Relaxed structures: Fddd Ag2SO4(011) on F-43m SiGe(110)

1 cell of Ag2SO4(011) on 2 of SiGe(110), with [100] along [001]; the film is strained by −3.4% and −4.2% in the plane and +6.6% along its normal. The learned potential PET-MAD placed the film on the substrate, for up to three pairs of terminations. DFT then relaxed up to 6 Å on each side of the interface, with the rest of the substrate held and the rest of the film rigid, and the same atoms of each slab alone.

The strained slab of Fddd Ag2SO4(011) alone (20 Ag, 40 O and 10 S atoms), relaxed in r2SCAN+rVV10:
70
Lattice="0 5.5305 0 -7.8213 0 0 0 0 33.6" pbc="T T F"
O -5.512 3.543 7.051
O -1.603 3.768 7.052
Ag -2.458 0.205 7.303
Ag -6.359 1.569 7.299
O -3.034 2.149 8.16
O -6.938 5.162 8.162
S -1.796 2.978 8.278
S -5.708 4.324 8.281
O -0.624 2.09 8.477
O -4.53 5.2 8.5
O -5.866 3.447 9.485
O -1.94 3.844 9.491
Ag -0.546 0.246 9.985
Ag -4.453 1.536 9.989
Ag -7.698 3.053 10.911
Ag -3.793 4.259 10.907
O -2.419 0.712 11.367
O -6.326 1.05 11.364
O -3.709 2.423 12.469
O -7.662 4.908 12.473
S -6.436 0.206 12.586
S -2.51 1.563 12.586
O -1.283 2.387 12.702
O -5.236 4.88 12.7
O -2.64 0.726 13.807
O -6.536 1.053 13.803
Ag -5.259 3.027 14.196
Ag -1.36 4.261 14.194
Ag -4.513 0.269 15.194
Ag -0.607 1.51 15.191
O -7.155 3.485 15.585
O -3.23 3.807 15.581
O -4.587 2.143 16.69
O -0.634 5.188 16.685
S -3.361 2.971 16.803
S -7.256 4.328 16.803
O -2.161 2.115 16.917
O -6.029 5.152 16.919
O -7.386 3.491 18.024
O -3.461 3.818 18.02
Ag -2.184 0.262 18.413
Ag -6.106 1.496 18.411
Ag -1.438 3.034 19.411
Ag -5.353 4.275 19.408
O -4.08 0.72 19.801
O -0.155 1.042 19.798
O -5.381 2.423 20.902
O -1.512 4.908 20.906
S -0.286 0.206 21.019
S -4.182 1.563 21.02
O -2.954 2.387 21.135
O -6.907 4.88 21.134
O -4.297 0.718 22.239
O -0.378 1.059 22.235
Ag -6.825 3.034 22.707
Ag -2.921 4.255 22.706
Ag -6.17 0.23 23.611
Ag -2.25 1.531 23.615
O -0.861 3.475 24.12
O -4.765 3.833 24.121
O -6.078 2.085 25.147
O -2.169 5.221 25.161
S -4.909 2.977 25.34
S -1 4.326 25.344
O -3.673 2.145 25.463
O -7.584 5.156 25.464
Ag -4.292 0.217 26.278
Ag -0.371 1.558 26.277
O -1.187 3.522 26.56
O -5.1 3.777 26.558
